Relaxed structures from a DFT study of Zr on Ti's site at the I2 stacking fault on (0001) in Ti (P63/mmc)

They can include metastable forms and reference structures, such as a clean host or a free molecule. Learned potentials proposed many of the starting structures, and made any amorphous part.

A guest at one site (Ti119Zr), relaxed in r2SCAN:
120
Lattice="8.8077 -5.0851 0 0 10.1703 0 -1.468 -0.8475 23.2781" pbc="T T T"
Ti 5.844 -3.374 2.276
Ti 4.404 -0.878 2.274
Ti 1.441 -0.832 2.274
Ti 7.366 -0.832 2.274
Ti 0 1.664 2.274
Ti 2.963 1.711 2.276
Ti 5.845 1.71 2.274
Ti 4.404 4.207 2.274
Ti 1.441 4.253 2.274
Ti 7.367 4.253 2.273
Ti 0 6.749 2.276
Ti 2.962 6.795 2.274
Ti 4.401 -2.542 4.631
Ti 7.333 -2.539 4.563
Ti -0.001 -0.001 4.637
Ti 2.942 0.003 4.563
Ti 5.871 -0.001 4.558
Ti 1.473 2.546 4.563
Ti 4.404 2.543 4.631
Ti 7.338 2.535 4.563
Ti -0.001 5.083 4.631
Ti 2.935 5.085 4.558
Ti 5.865 5.088 4.563
Ti 1.468 7.62 4.563
Ti 5.932 -3.426 6.924
Ti 1.559 -0.902 6.878
Ti 7.289 -0.863 6.916
Ti 4.415 -0.798 6.915
Ti 2.873 1.659 6.924
Ti 5.908 1.659 6.915
Ti -0.001 1.801 6.878
Ti 1.516 4.222 6.915
Ti 7.246 4.184 6.879
Ti 4.39 4.287 6.915
Ti 2.897 6.744 6.916
Ti -0.001 6.85 6.924
Ti 4.406 -2.545 9.216
Zr -0.001 0 9.201
Ti 4.4 2.54 9.216
Ti -0.001 5.088 9.216
Ti 7.309 -2.501 9.283
Ti 2.988 0.003 9.283
Ti 5.87 -0.001 9.283
Ti 7.315 2.493 9.283
Ti 1.497 2.586 9.283
Ti 2.934 5.085 9.283
Ti 5.817 5.089 9.283
Ti 1.489 7.58 9.283
Ti 2.932 -1.69 11.605
Ti 5.854 -1.698 11.619
Ti 7.353 0.836 11.618
Ti 4.412 0.865 11.618
Ti 0.002 3.385 11.605
Ti 2.955 3.389 11.618
Ti 5.877 3.393 11.606
Ti 1.456 5.919 11.619
Ti 4.4 5.95 11.618
Ti 7.325 -4.226 11.66
Ti 1.483 0.856 11.66
Ti 0.003 8.457 11.66
Ti 5.862 -3.384 13.968
Ti 7.339 -0.853 13.952
Ti 1.473 -0.85 13.961
Ti 4.4 -0.841 13.956
Ti 0.001 1.701 13.961
Ti 2.949 1.702 13.963
Ti 5.88 1.696 13.957
Ti 1.472 4.231 13.956
Ti 4.409 4.244 13.957
Ti 7.337 4.236 13.957
Ti 0.001 6.768 13.968
Ti 2.931 6.782 13.952
Ti 7.34 -4.244 16.294
Ti 2.938 -1.703 16.284
Ti 5.878 -1.689 16.287
Ti 7.339 0.839 16.288
Ti 1.476 0.852 16.293
Ti 4.4 0.851 16.288
Ti -0.006 3.396 16.284
Ti 2.937 3.385 16.288
Ti 5.878 3.394 16.283
Ti 1.477 5.935 16.287
Ti 4.396 5.936 16.288
Ti -0.006 8.479 16.294
Ti 5.872 -3.389 18.595
Ti 1.468 -0.847 18.593
Ti 4.404 -0.847 18.593
Ti 7.34 -0.848 18.61
Ti 0.001 1.695 18.593
Ti 2.936 1.695 18.612
Ti 5.873 1.696 18.593
Ti 1.468 4.238 18.593
Ti 4.405 4.238 18.593
Ti 7.34 4.238 18.61
Ti 0 6.78 18.595
Ti 2.936 6.78 18.61
Ti 7.34 -4.221 20.92
Ti 2.936 -1.678 20.918
Ti 5.858 -1.703 20.919
Ti 1.454 0.839 20.921
Ti 4.419 0.839 20.919
Ti 7.34 0.864 20.92
Ti 0.015 3.382 20.918
Ti 2.936 3.407 20.919
Ti 5.857 3.382 20.919
Ti 1.454 5.925 20.919
Ti 4.418 5.924 20.92
Ti 0.014 8.467 20.92
Ti 5.872 -3.391 23.244
Ti 1.468 -0.848 23.243
Ti 4.403 -0.847 23.24
Ti 7.34 -0.848 23.214
Ti -0.001 1.695 23.243
Ti 2.936 1.695 23.215
Ti 5.872 1.695 23.243
Ti 1.468 4.237 23.24
Ti 4.404 4.238 23.243
Ti 7.34 4.238 23.215
Ti 0 6.781 23.244
Ti 2.936 6.78 23.214

A guest at one site (Ti119Zr), relaxed in r2SCAN:
120
Lattice="8.8077 -5.0851 0 0 10.1703 0 -1.468 -0.8475 23.2781" pbc="T T T"
Ti 5.871 -3.39 2.257
Ti 1.459 -0.853 2.259
Ti 4.412 -0.853 2.259
Ti 7.341 -0.849 2.288
Ti -0.009 1.69 2.259
Ti 2.936 1.695 2.287
Ti 5.88 1.69 2.259
Ti 1.468 4.247 2.259
Ti 4.403 4.247 2.259
Ti 7.338 4.237 2.289
Ti 0 6.78 2.257
Ti 2.936 6.782 2.288
Ti 2.935 -0.06 4.545
Ti 1.416 2.572 4.545
Ti 4.454 2.572 4.545
Ti 7.326 -2.553 4.584
Ti 4.418 -2.55 4.584
Ti 0.024 0.014 4.589
Ti 5.846 0.014 4.589
Ti 7.352 2.532 4.584
Ti 0.001 5.101 4.584
Ti 2.935 5.056 4.589
Ti 5.869 5.101 4.584
Ti 1.452 7.621 4.584
Ti 5.87 -3.391 6.931
Ti 1.463 -0.894 6.93
Ti 4.406 -0.894 6.93
Ti 7.332 -0.845 6.914
Ti -0.043 1.714 6.93
Zr 2.935 1.694 6.91
Ti 5.912 1.715 6.93
Ti 7.345 4.241 6.915
Ti 1.428 4.263 6.93
Ti 4.441 4.263 6.93
Ti -0.001 6.779 6.931
Ti 2.934 6.772 6.914
Ti 4.395 -2.557 9.272
Ti 7.331 -2.531 9.272
Ti 0.01 0.006 9.262
Ti 2.935 -0.032 9.321
Ti 5.859 0.006 9.262
Ti 1.44 2.558 9.321
Ti 4.429 2.557 9.321
Ti 7.347 2.554 9.273
Ti -0.017 5.085 9.272
Ti 2.935 5.071 9.262
Ti 5.886 5.086 9.273
Ti 1.474 7.614 9.272
Ti 7.349 -4.232 11.615
Ti 2.937 -1.707 11.634
Ti 5.864 -1.69 11.612
Ti 1.467 0.847 11.629
Ti 4.407 0.847 11.631
Ti 7.333 0.853 11.614
Ti -0.01 3.397 11.634
Ti 2.937 3.394 11.631
Ti 5.884 3.397 11.632
Ti 1.468 5.924 11.612
Ti 4.406 5.924 11.614
Ti 0.01 8.48 11.615
Ti 5.873 -3.386 13.949
Ti 0.004 6.779 13.949
Ti 4.408 -0.851 13.961
Ti 1.47 -0.846 13.961
Ti 7.332 -0.845 13.956
Ti 0.002 1.696 13.961
Ti 2.934 1.694 13.965
Ti 5.875 1.701 13.961
Ti 1.467 4.243 13.961
Ti 4.411 4.238 13.961
Ti 7.344 4.24 13.956
Ti 2.934 6.772 13.956
Ti 7.339 -4.237 16.281
Ti 2.937 -1.696 16.284
Ti 5.874 -1.696 16.288
Ti 1.468 0.848 16.29
Ti 4.405 0.848 16.283
Ti 7.342 0.848 16.281
Ti 0 3.391 16.284
Ti 2.937 3.391 16.283
Ti 5.874 3.391 16.291
Ti 1.468 5.935 16.288
Ti 4.405 5.935 16.281
Ti 0 8.474 16.281
Ti 5.872 -3.397 18.594
Ti 1.468 -0.855 18.595
Ti 4.398 -0.844 18.595
Ti 7.346 -0.843 18.595
Ti -0.006 1.699 18.595
Ti 2.942 1.699 18.596
Ti 5.873 1.688 18.595
Ti 1.468 4.231 18.595
Ti 4.398 4.242 18.595
Ti 7.347 4.242 18.595
Ti -0.006 6.784 18.594
Ti 2.943 6.784 18.595
Ti 7.34 -4.237 20.919
Ti 2.935 -1.694 20.919
Ti 5.872 -1.695 20.904
Ti 1.468 0.847 20.906
Ti 4.404 0.847 20.919
Ti 7.34 0.848 20.917
Ti 0 3.389 20.919
Ti 2.936 3.39 20.919
Ti 5.871 3.39 20.905
Ti 1.468 5.933 20.904
Ti 4.404 5.933 20.917
Ti 0.001 8.476 20.919
Ti 5.871 -3.376 23.226
Ti 4.417 -0.855 23.227
Ti 7.327 -0.854 23.226
Ti 1.468 -0.833 23.226
Ti 0.012 1.688 23.226
Ti 2.924 1.688 23.225
Ti 5.872 1.709 23.226
Ti 4.416 4.231 23.226
Ti 7.327 4.23 23.227
Ti 1.468 4.252 23.227
Ti 0.012 6.772 23.226
Ti 2.924 6.773 23.226

A guest at one site (Ti119Zr), relaxed in r2SCAN:
120
Lattice="8.8077 -5.0851 0 0 10.1703 0 -1.468 -0.8475 23.2781" pbc="T T T"
Ti 1.512 -0.873 2.234
Ti 0 1.746 2.234
Ti 7.295 4.212 2.234
Ti 5.889 -3.401 2.277
Ti 4.419 -0.849 2.269
Ti 7.333 -0.834 2.269
Ti 2.918 1.685 2.276
Ti 5.862 1.682 2.269
Ti 4.388 4.236 2.269
Ti 1.474 4.251 2.269
Ti 0 6.8 2.277
Ti 2.944 6.767 2.269
Ti 4.409 -2.546 4.595
Ti 7.33 -2.495 4.592
Zr -0.001 -0.001 4.594
Ti 2.981 -0.016 4.591
Ti 5.871 0 4.593
Ti 4.397 2.539 4.595
Ti 7.302 2.51 4.592
Ti 1.477 2.59 4.591
Ti -0.001 5.091 4.595
Ti 2.935 5.085 4.593
Ti 5.825 5.069 4.592
Ti 1.504 7.595 4.592
Ti 5.891 -3.403 6.93
Ti 4.416 -0.846 6.937
Ti 7.33 -0.838 6.937
Ti 2.914 1.682 6.93
Ti 5.866 1.682 6.937
Ti 1.475 4.247 6.937
Ti 4.389 4.239 6.937
Ti -0.001 6.803 6.93
Ti 2.939 6.767 6.937
Ti 1.513 -0.875 6.968
Ti -0.001 1.747 6.968
Ti 7.292 4.21 6.969
Ti 4.401 -2.542 9.262
Ti 7.333 -2.541 9.278
Ti -0.001 -0.001 9.256
Ti 2.939 0.003 9.278
Ti 5.871 -0.001 9.287
Ti 1.472 2.544 9.278
Ti 4.405 2.543 9.262
Ti 7.339 2.536 9.279
Ti -0.001 5.082 9.262
Ti 2.935 5.085 9.287
Ti 5.866 5.088 9.279
Ti 1.466 7.621 9.278
Ti 7.343 -4.239 11.618
Ti 2.941 -1.697 11.619
Ti 5.87 -1.696 11.622
Ti 1.467 0.847 11.618
Ti 7.344 0.846 11.622
Ti 4.405 0.851 11.621
Ti 0.001 3.396 11.619
Ti 2.94 3.389 11.621
Ti 5.869 3.388 11.619
Ti 1.467 5.932 11.622
Ti 4.404 5.937 11.622
Ti 0.001 8.479 11.618
Ti 5.874 -3.39 13.953
Ti 1.469 -0.847 13.952
Ti 4.404 -0.847 13.953
Ti 7.342 -0.847 13.955
Ti 0.001 1.696 13.952
Ti 2.936 1.695 13.955
Ti 5.873 1.696 13.953
Ti 1.469 4.238 13.953
Ti 4.405 4.238 13.953
Ti 7.341 4.238 13.955
Ti 0.001 6.782 13.953
Ti 2.938 6.782 13.955
Ti 7.341 -4.234 16.281
Ti 2.936 -1.691 16.281
Ti 5.869 -1.696 16.281
Ti 1.466 0.846 16.281
Ti 4.408 0.847 16.281
Ti 7.341 0.851 16.281
Ti 0.004 3.388 16.281
Ti 2.937 3.394 16.281
Ti 5.87 3.389 16.28
Ti 1.466 5.931 16.281
Ti 4.408 5.932 16.281
Ti 0.004 8.475 16.281
Ti 5.873 -3.39 18.594
Ti 1.468 -0.848 18.594
Ti 4.404 -0.847 18.592
Ti 7.34 -0.847 18.586
Ti 0 1.695 18.594
Ti 2.936 1.695 18.586
Ti 5.873 1.696 18.594
Ti 1.468 4.238 18.592
Ti 4.405 4.238 18.594
Ti 7.34 4.238 18.587
Ti 0 6.781 18.594
Ti 2.936 6.78 18.586
Ti 7.34 -4.247 20.91
Ti 2.936 -1.704 20.909
Ti 5.88 -1.69 20.909
Ti 7.34 0.838 20.911
Ti 1.476 0.852 20.911
Ti 4.396 0.852 20.909
Ti -0.007 3.395 20.909
Ti 2.936 3.381 20.909
Ti 5.88 3.395 20.91
Ti 1.476 5.937 20.909
Ti 4.396 5.938 20.911
Ti -0.008 8.48 20.91
Ti 5.864 -3.385 23.219
Ti 1.476 -0.843 23.218
Ti 4.404 -0.847 23.214
Ti 7.34 -0.849 23.236
Ti 0.008 1.7 23.218
Ti 2.937 1.696 23.236
Ti 5.871 1.686 23.219
Ti 1.468 4.238 23.214
Ti 4.396 4.242 23.219
Ti 7.34 4.237 23.237
Ti 0 6.771 23.219
Ti 2.935 6.781 23.236

A guest at one site (Ti119Zr), relaxed in r2SCAN:
120
Lattice="8.8077 -5.0851 0 0 10.1703 0 -1.468 -0.8475 23.2781" pbc="T T T"
Ti 5.871 -3.391 2.283
Ti 1.459 -0.896 2.283
Ti 4.412 -0.896 2.283
Ti 7.334 -0.845 2.273
Ti -0.047 1.712 2.283
Zr 2.936 1.695 2.27
Ti 5.918 1.712 2.283
Ti 7.345 4.241 2.274
Ti 1.43 4.269 2.283
Ti 4.442 4.269 2.283
Ti -0.001 6.78 2.283
Ti 2.935 6.773 2.273
Ti 4.404 -2.56 4.604
Ti 7.324 -2.536 4.604
Ti 0.011 0.007 4.598
Ti 2.935 -0.043 4.641
Ti 5.859 0.006 4.597
Ti 7.354 2.55 4.604
Ti 1.43 2.564 4.641
Ti 4.44 2.564 4.641
Ti -0.015 5.094 4.604
Ti 2.935 5.071 4.597
Ti 5.885 5.094 4.604
Ti 1.466 7.611 4.604
Ti 5.871 -3.391 6.942
Ti 1.458 -0.852 6.937
Ti 4.412 -0.852 6.937
Ti 7.341 -0.849 6.931
Ti -0.009 1.689 6.937
Ti 2.935 1.695 6.928
Ti 5.879 1.689 6.937
Ti 1.468 4.247 6.937
Ti 4.402 4.246 6.937
Ti 7.337 4.236 6.931
Ti -0.001 6.78 6.942
Ti 2.935 6.782 6.931
Ti 4.403 -2.543 9.272
Ti 7.338 -2.541 9.272
Ti -0.002 -0.001 9.271
Ti 2.934 0.003 9.271
Ti 5.873 -0.003 9.271
Ti 1.47 2.539 9.271
Ti 4.402 2.541 9.272
Ti 7.337 2.544 9.271
Ti 0 5.085 9.272
Ti 2.934 5.088 9.271
Ti 5.872 5.082 9.271
Ti 1.468 7.625 9.272
Ti 7.341 -4.237 11.614
Ti 2.937 -1.694 11.613
Ti 5.873 -1.694 11.621
Ti 1.47 0.849 11.619
Ti 4.404 0.849 11.612
Ti 7.341 0.848 11.614
Ti 0.001 3.391 11.613
Ti 2.937 3.39 11.612
Ti 5.873 3.391 11.62
Ti 1.47 5.933 11.621
Ti 4.405 5.933 11.614
Ti 0.001 8.476 11.614
Ti 5.873 -3.398 13.95
Ti 1.469 -0.855 13.95
Ti -0.005 1.7 13.95
Ti 5.873 1.687 13.95
Ti 4.398 4.242 13.95
Ti -0.006 6.785 13.95
Ti 4.398 -0.843 13.95
Ti 7.348 -0.843 13.95
Ti 2.944 1.7 13.95
Ti 1.469 4.23 13.95
Ti 7.348 4.242 13.951
Ti 2.944 6.785 13.95
Ti 7.341 -4.237 16.282
Ti 2.936 -1.694 16.282
Ti 5.872 -1.695 16.268
Ti 1.468 0.848 16.268
Ti 4.404 0.848 16.282
Ti 7.341 0.848 16.28
Ti 0.001 3.39 16.282
Ti 2.936 3.39 16.282
Ti 5.872 3.39 16.267
Ti 1.468 5.933 16.268
Ti 4.405 5.933 16.28
Ti 0.001 8.476 16.282
Ti 5.872 -3.377 18.586
Ti 4.416 -0.854 18.587
Ti 7.328 -0.854 18.586
Ti 1.468 -0.834 18.587
Ti 0.012 1.688 18.587
Ti 2.924 1.688 18.587
Ti 5.872 1.708 18.586
Ti 4.416 4.231 18.586
Ti 7.328 4.231 18.587
Ti 1.468 4.252 18.587
Ti 0.012 6.773 18.586
Ti 2.925 6.773 18.586
Ti 7.331 -4.242 20.899
Ti 2.944 -1.7 20.899
Ti 5.874 -1.696 20.925
Ti 1.468 0.848 20.928
Ti 4.412 0.843 20.899
Ti 7.34 0.847 20.894
Ti 0 3.4 20.899
Ti 2.936 3.4 20.899
Ti 5.87 3.389 20.925
Ti 1.468 5.935 20.925
Ti 4.404 5.933 20.894
Ti -0.008 8.47 20.899
Ti 5.857 -3.396 23.224
Ti 1.468 -0.906 23.189
Ti -1.445 -0.834 23.231
Ti 4.38 -0.834 23.231
Ti 7.337 -0.832 23.224
Ti -0.051 1.724 23.189
Ti 2.986 1.724 23.189
Ti 5.887 1.69 23.224
Ti 1.468 4.211 23.231
Ti 4.407 4.253 23.224
Ti -0.012 6.77 23.224
Ti 2.948 6.77 23.224

A guest at one site (Ti119Zr), relaxed in r2SCAN:
120
Lattice="8.8077 -5.0851 0 0 10.1703 0 -1.468 -0.8475 23.2781" pbc="T T T"
Ti 5.89 -3.401 2.284
Ti 1.512 -0.873 2.325
Ti 4.418 -0.847 2.291
Ti 7.331 -0.835 2.29
Ti 0 1.746 2.325
Ti 2.917 1.684 2.283
Ti 5.864 1.682 2.291
Ti 1.475 4.25 2.291
Ti 4.389 4.238 2.291
Ti 7.295 4.212 2.325
Ti 0 6.801 2.284
Ti 2.942 6.767 2.29
Ti 4.401 -2.542 4.591
Ti 7.331 -2.538 4.611
Ti -0.001 -0.001 4.59
Ti 2.943 0.004 4.611
Ti 5.871 -0.001 4.615
Ti 1.475 2.547 4.611
Ti 4.405 2.543 4.591
Ti 7.339 2.533 4.611
Ti -0.001 5.083 4.591
Ti 2.935 5.085 4.615
Ti 5.863 5.089 4.611
Ti 1.467 7.618 4.611
Ti 5.861 -3.385 6.933
Ti 4.403 -0.859 6.933
Ti 1.457 -0.843 6.933
Ti 7.348 -0.842 6.933
Ti -0.001 1.683 6.933
Ti 2.944 1.7 6.933
Ti 5.861 1.699 6.933
Ti 1.458 4.243 6.933
Ti 4.402 4.226 6.933
Ti 7.349 4.243 6.934
Ti -0.001 6.768 6.933
Ti 2.944 6.784 6.933
Ti 4.403 -2.543 9.272
Ti 7.339 -2.544 9.263
Ti -0.001 0 9.273
Ti 2.934 -0.001 9.264
Ti 5.871 0 9.265
Ti 1.466 2.542 9.264
Ti 4.404 2.542 9.273
Ti 7.339 2.542 9.263
Ti -0.001 5.084 9.272
Ti 2.935 5.084 9.265
Ti 5.871 5.085 9.263
Ti 1.466 7.628 9.263
Ti 7.339 -4.234 11.611
Ti 2.935 -1.692 11.611
Ti 5.873 -1.694 11.612
Ti 1.47 0.849 11.612
Ti 4.406 0.846 11.612
Ti 7.339 0.851 11.613
Ti 0.002 3.388 11.611
Ti 2.936 3.393 11.612
Ti 5.873 3.391 11.611
Ti 1.469 5.934 11.612
Ti 4.406 5.931 11.613
Ti 0.003 8.473 11.611
Ti 5.874 -3.39 13.948
Ti 1.468 -0.847 13.948
Ti 4.405 -0.847 13.946
Ti 7.341 -0.847 13.943
Ti 0.001 1.695 13.948
Ti 2.937 1.696 13.943
Ti 5.873 1.697 13.948
Ti 1.469 4.239 13.946
Ti 4.406 4.238 13.948
Ti 7.341 4.238 13.943
Ti 0.001 6.782 13.948
Ti 2.937 6.781 13.943
Ti 7.341 -4.246 16.273
Ti 2.937 -1.703 16.272
Ti 5.88 -1.69 16.272
Ti 7.341 0.839 16.273
Ti 1.476 0.852 16.273
Ti 4.398 0.852 16.272
Ti -0.006 3.395 16.272
Ti 2.937 3.383 16.272
Ti 5.88 3.395 16.273
Ti 1.476 5.937 16.272
Ti 4.397 5.938 16.273
Ti -0.007 8.48 16.273
Ti 5.864 -3.385 18.578
Ti 1.476 -0.843 18.578
Ti 4.404 -0.847 18.574
Ti 7.34 -0.849 18.597
Ti 0.008 1.7 18.578
Ti 2.938 1.696 18.597
Ti 5.872 1.686 18.578
Ti 1.468 4.238 18.574
Ti 4.396 4.242 18.578
Ti 7.34 4.238 18.599
Ti 0 6.771 18.578
Ti 2.934 6.781 18.597
Ti 7.34 -4.186 20.872
Ti 2.951 -1.695 20.907
Ti 5.865 -1.682 20.907
Ti 1.45 0.837 20.914
Ti 4.396 0.835 20.907
Ti 7.34 0.869 20.915
Ti 0.007 3.403 20.907
Ti 2.921 3.39 20.907
Ti 5.827 3.364 20.872
Ti 1.476 5.92 20.907
Ti 4.422 5.922 20.915
Ti 0.045 8.45 20.872
Ti 5.863 -3.342 23.234
Ti 1.514 -0.864 23.234
Ti 4.404 -0.847 23.235
Ti 7.34 -0.841 23.235
Ti 0.008 1.743 23.234
Ti 2.93 1.692 23.235
Ti 5.834 1.663 23.234
Ti 1.468 4.237 23.235
Ti 4.357 4.221 23.234
Zr 7.34 4.238 23.235
Ti 0.037 6.749 23.234
Ti 2.941 6.777 23.235
